Relaxed crystal structures

Y3Ge2 (P4/mbm), relaxed in r2SCAN:
{"group": "P4/mbm", "cell": {"a": 7.587, "c": 4.255}, "sites": [["Y", "2a", 0, 0, 0], ["Y", "4h", 0.1726, 0.6726, 0.5], ["Ge", "4g", 0.376, 0.876, 0]]}
